Relaxed structures from a DFT study of Sn at the Σ11 (113)[1-10] symmetric tilt grain boundary in fcc Rh

They can include metastable forms and reference structures, such as a clean host or a free molecule. Learned potentials proposed many of the starting structures, and made any amorphous part.

A slab (Rh167Sn), relaxed in r2SCAN with the first 21 atoms held:
168
Lattice="9.4061 4.4566 0 0 8.9132 0 0 0 39.15" pbc="T T F"
Rh 1.341 5.662 18.885
Rh 4.028 5.662 18.885
Rh 6.716 5.662 18.885
Rh 9.403 5.662 18.885
Rh 2.685 10.119 18.885
Rh 5.372 10.119 18.885
Rh 8.059 10.119 18.885
Rh 1.341 3.236 20.149
Rh 4.028 3.236 20.149
Rh 6.716 3.236 20.149
Rh 2.685 7.693 20.149
Rh 5.372 7.693 20.149
Rh 8.059 7.693 20.149
Rh 9.403 12.149 20.149
Rh 1.341 5.663 21.413
Rh 4.028 5.664 21.413
Rh 6.716 5.664 21.413
Rh 9.403 5.664 21.413
Rh 2.685 10.12 21.413
Rh 5.372 10.12 21.413
Rh 8.059 10.12 21.413
Sn 2.684 10.12 6.184
Rh 9.361 5.712 6.444
Rh 5.414 10.169 6.445
Rh 1.33 5.706 6.469
Rh 4.039 5.707 6.469
Rh 6.705 5.714 6.48
Rh 8.068 10.169 6.48
Rh 1.337 3.279 7.475
Rh 4.033 3.279 7.476
Rh 6.714 3.265 7.453
Rh 0.003 7.719 7.455
Rh 2.685 7.687 7.468
Rh 5.367 7.719 7.456
Rh 8.063 7.722 7.451
Rh 1.346 0.806 8.63
Rh 8.072 5.255 8.641
Rh 4.024 9.719 8.631
Rh 6.704 9.712 8.642
Rh 2.684 5.239 8.651
Rh 5.37 5.266 8.658
Rh 9.405 9.723 8.657
Rh 2.684 2.843 9.773
Rh 5.372 2.837 9.777
Rh 1.342 7.311 9.782
Rh 4.026 7.311 9.782
Rh 6.714 7.295 9.774
Rh 9.402 7.293 9.777
Rh 8.06 11.752 9.774
Rh 1.339 4.868 10.92
Rh 4.03 4.867 10.921
Rh 6.713 4.867 10.917
Rh 9.391 4.867 10.931
Rh 2.684 9.336 10.905
Rh 5.384 9.324 10.931
Rh 8.062 9.324 10.916
Rh 2.683 6.898 12.048
Rh 1.338 2.436 12.057
Rh 4.029 2.436 12.057
Rh 5.371 6.893 12.056
Rh 8.056 6.896 12.054
Rh 6.717 11.353 12.054
Rh 9.403 11.35 12.056
Rh 2.684 4.463 13.218
Rh 5.372 4.461 13.219
Rh 8.063 4.465 13.213
Rh 1.343 8.92 13.217
Rh 4.024 8.92 13.216
Rh 6.71 8.921 13.213
Rh 9.401 8.918 13.219
Rh 2.683 2.029 14.354
Rh 1.341 6.486 14.352
Rh 4.026 6.487 14.352
Rh 6.714 6.487 14.354
Rh 9.403 6.487 14.356
Rh 5.37 10.943 14.355
Rh 8.059 10.944 14.354
Rh 1.339 4.051 15.505
Rh 4.029 4.051 15.504
Rh 6.717 4.053 15.503
Rh 2.684 8.508 15.506
Rh 5.37 8.508 15.506
Rh 8.056 8.509 15.503
Rh 9.403 12.964 15.507
Rh 1.339 1.626 16.644
Rh 2.684 6.082 16.641
Rh 5.373 6.081 16.643
Rh 8.058 6.084 16.642
Rh 4.027 10.539 16.643
Rh 6.715 10.541 16.641
Rh 9.401 10.537 16.643
Rh 2.684 3.646 17.822
Rh 5.37 3.644 17.825
Rh 1.34 8.101 17.823
Rh 4.028 8.101 17.823
Rh 6.715 8.102 17.82
Rh 9.403 8.101 17.825
Rh 8.059 12.559 17.82
Rh 2.683 3.645 22.472
Rh 5.37 3.646 22.473
Rh 1.339 8.102 22.473
Rh 4.027 8.102 22.473
Rh 6.715 8.102 22.473
Rh 9.402 8.102 22.473
Rh 8.058 12.559 22.472
Rh 1.34 1.626 23.655
Rh 2.683 6.083 23.655
Rh 5.371 6.083 23.655
Rh 8.059 6.083 23.655
Rh 4.027 10.539 23.655
Rh 6.715 10.54 23.655
Rh 9.402 10.54 23.655
Rh 1.339 4.053 24.797
Rh 4.027 4.053 24.797
Rh 6.715 4.053 24.797
Rh 2.683 8.509 24.797
Rh 5.371 8.509 24.797
Rh 8.058 8.51 24.797
Rh 9.402 12.966 24.796
Rh 2.683 2.029 25.935
Rh 1.339 6.485 25.935
Rh 4.026 6.485 25.935
Rh 6.714 6.486 25.935
Rh 9.401 6.485 25.934
Rh 5.37 10.942 25.935
Rh 8.058 10.942 25.935
Rh 2.683 4.461 27.096
Rh 5.37 4.461 27.095
Rh 8.058 4.461 27.095
Rh 1.339 8.918 27.096
Rh 4.027 8.918 27.096
Rh 6.714 8.918 27.096
Rh 9.402 8.918 27.095
Rh 1.34 2.437 28.239
Rh 4.028 2.437 28.239
Rh 2.684 6.893 28.239
Rh 5.371 6.893 28.239
Rh 8.059 6.893 28.239
Rh 6.715 11.35 28.239
Rh 9.403 11.35 28.239
Rh 1.34 4.865 29.37
Rh 4.027 4.865 29.37
Rh 6.715 4.865 29.37
Rh 9.402 4.865 29.37
Rh 2.684 9.322 29.37
Rh 5.371 9.321 29.37
Rh 8.059 9.322 29.37
Rh 2.683 2.82 30.503
Rh 5.371 2.82 30.503
Rh 1.34 7.277 30.503
Rh 4.027 7.277 30.503
Rh 6.715 7.277 30.503
Rh 9.402 7.277 30.503
Rh 8.058 11.733 30.503
Rh 1.341 0.827 31.708
Rh 2.684 5.284 31.708
Rh 5.372 5.284 31.707
Rh 8.059 5.284 31.708
Rh 4.028 9.741 31.708
Rh 6.716 9.741 31.708
Rh 9.403 9.741 31.707
Rh 1.339 3.274 32.671
Rh 4.027 3.274 32.671
Rh 6.714 3.274 32.671
Rh 2.683 7.73 32.671
Rh 5.37 7.731 32.671
Rh 8.058 7.73 32.671
Rh 9.401 12.187 32.671

A slab (Rh168Sn), relaxed in r2SCAN with the first 21 atoms held:
169
Lattice="9.4061 4.4566 0 0 8.9132 0 0 0 39.15" pbc="T T F"
Rh 1.341 5.662 18.885
Rh 4.028 5.662 18.885
Rh 6.716 5.662 18.885
Rh 9.403 5.662 18.885
Rh 2.685 10.119 18.885
Rh 5.372 10.119 18.885
Rh 8.059 10.119 18.885
Rh 1.341 3.236 20.149
Rh 4.028 3.236 20.149
Rh 6.716 3.236 20.149
Rh 2.685 7.693 20.149
Rh 5.372 7.693 20.149
Rh 8.059 7.693 20.149
Rh 9.403 12.149 20.149
Rh 1.341 5.663 21.413
Rh 4.028 5.664 21.413
Rh 6.716 5.664 21.413
Rh 9.403 5.664 21.413
Rh 2.685 10.12 21.413
Rh 5.372 10.12 21.413
Rh 8.059 10.12 21.413
Sn 2.684 3.696 5.192
Rh 1.327 5.71 6.445
Rh 4.042 5.71 6.444
Rh 2.685 10.162 6.412
Rh 6.715 5.704 6.477
Rh 9.376 5.698 6.462
Rh 5.398 10.154 6.462
Rh 8.059 10.161 6.476
Rh 6.73 3.259 7.447
Rh 2.685 7.712 7.436
Rh 5.377 7.729 7.447
Rh 8.046 7.715 7.448
Rh 9.4 12.186 7.446
Rh 1.301 3.252 7.47
Rh 4.068 3.251 7.469
Rh 1.345 0.809 8.628
Rh 5.362 5.25 8.643
Rh 0.007 5.25 8.643
Rh 2.684 5.254 8.641
Rh 8.058 5.257 8.646
Rh 4.024 9.721 8.628
Rh 6.717 9.714 8.646
Rh 2.685 2.84 9.78
Rh 5.388 2.836 9.801
Rh 1.34 7.3 9.769
Rh 4.028 7.299 9.769
Rh 6.71 7.295 9.78
Rh 9.387 7.292 9.801
Rh 8.063 11.751 9.779
Rh 1.343 4.867 10.912
Rh 4.026 4.867 10.912
Rh 6.714 4.868 10.92
Rh 9.401 4.867 10.915
Rh 2.685 9.329 10.902
Rh 5.374 9.323 10.915
Rh 8.061 9.324 10.921
Rh 2.684 6.897 12.048
Rh 1.338 2.437 12.057
Rh 4.029 2.437 12.057
Rh 5.369 6.893 12.053
Rh 8.053 6.892 12.063
Rh 6.72 11.348 12.064
Rh 9.405 11.349 12.052
Rh 2.683 4.462 13.218
Rh 5.368 4.461 13.22
Rh 8.06 4.461 13.217
Rh 1.343 8.918 13.213
Rh 4.024 8.919 13.214
Rh 6.712 8.918 13.218
Rh 9.405 8.918 13.22
Rh 2.683 2.029 14.353
Rh 1.341 6.486 14.351
Rh 4.026 6.486 14.352
Rh 6.713 6.485 14.352
Rh 9.403 6.485 14.355
Rh 5.369 10.942 14.355
Rh 8.059 10.942 14.352
Rh 1.34 4.051 15.506
Rh 4.027 4.051 15.505
Rh 6.716 4.051 15.505
Rh 2.684 8.508 15.502
Rh 5.371 8.506 15.504
Rh 8.058 8.508 15.506
Rh 9.402 12.963 15.504
Rh 1.339 1.625 16.643
Rh 2.683 6.082 16.642
Rh 5.371 6.081 16.642
Rh 8.059 6.082 16.642
Rh 4.029 10.538 16.643
Rh 6.715 10.539 16.642
Rh 9.402 10.538 16.643
Rh 2.684 3.645 17.822
Rh 5.371 3.644 17.823
Rh 1.341 8.101 17.821
Rh 4.027 8.101 17.822
Rh 6.714 8.101 17.821
Rh 9.402 8.101 17.823
Rh 8.059 12.558 17.821
Rh 2.683 3.645 22.472
Rh 5.37 3.646 22.473
Rh 1.34 8.102 22.473
Rh 4.027 8.102 22.473
Rh 6.714 8.102 22.472
Rh 9.402 8.102 22.473
Rh 8.058 12.559 22.472
Rh 1.34 1.626 23.655
Rh 2.683 6.083 23.655
Rh 5.371 6.083 23.655
Rh 8.059 6.083 23.655
Rh 4.027 10.54 23.655
Rh 6.715 10.54 23.655
Rh 9.402 10.54 23.655
Rh 1.339 4.053 24.797
Rh 4.027 4.053 24.797
Rh 6.714 4.053 24.796
Rh 2.683 8.51 24.797
Rh 5.371 8.51 24.797
Rh 8.058 8.51 24.796
Rh 9.402 12.966 24.797
Rh 2.683 2.029 25.935
Rh 1.339 6.486 25.935
Rh 4.026 6.486 25.935
Rh 6.714 6.486 25.935
Rh 9.401 6.486 25.935
Rh 5.37 10.942 25.935
Rh 8.058 10.942 25.935
Rh 2.683 4.462 27.096
Rh 5.37 4.462 27.096
Rh 8.058 4.462 27.095
Rh 1.339 8.918 27.096
Rh 4.027 8.918 27.096
Rh 6.714 8.918 27.096
Rh 9.402 8.918 27.096
Rh 1.34 2.437 28.239
Rh 4.027 2.437 28.239
Rh 2.684 6.894 28.24
Rh 5.371 6.894 28.239
Rh 8.059 6.894 28.239
Rh 6.715 11.35 28.239
Rh 9.402 11.35 28.24
Rh 1.34 4.865 29.37
Rh 4.027 4.865 29.37
Rh 6.715 4.865 29.37
Rh 9.402 4.865 29.37
Rh 2.683 9.322 29.37
Rh 5.371 9.322 29.37
Rh 8.058 9.322 29.37
Rh 2.683 2.821 30.503
Rh 5.371 2.821 30.503
Rh 1.34 7.277 30.503
Rh 4.027 7.277 30.503
Rh 6.715 7.277 30.503
Rh 9.402 7.277 30.503
Rh 8.058 11.734 30.503
Rh 1.341 0.828 31.708
Rh 2.684 5.284 31.708
Rh 5.372 5.284 31.708
Rh 8.059 5.284 31.708
Rh 4.028 9.741 31.708
Rh 6.716 9.741 31.708
Rh 9.403 9.741 31.708
Rh 1.339 3.274 32.671
Rh 4.026 3.274 32.671
Rh 6.714 3.274 32.671
Rh 2.683 7.731 32.671
Rh 5.37 7.73 32.671
Rh 8.057 7.731 32.671
Rh 9.401 12.187 32.671
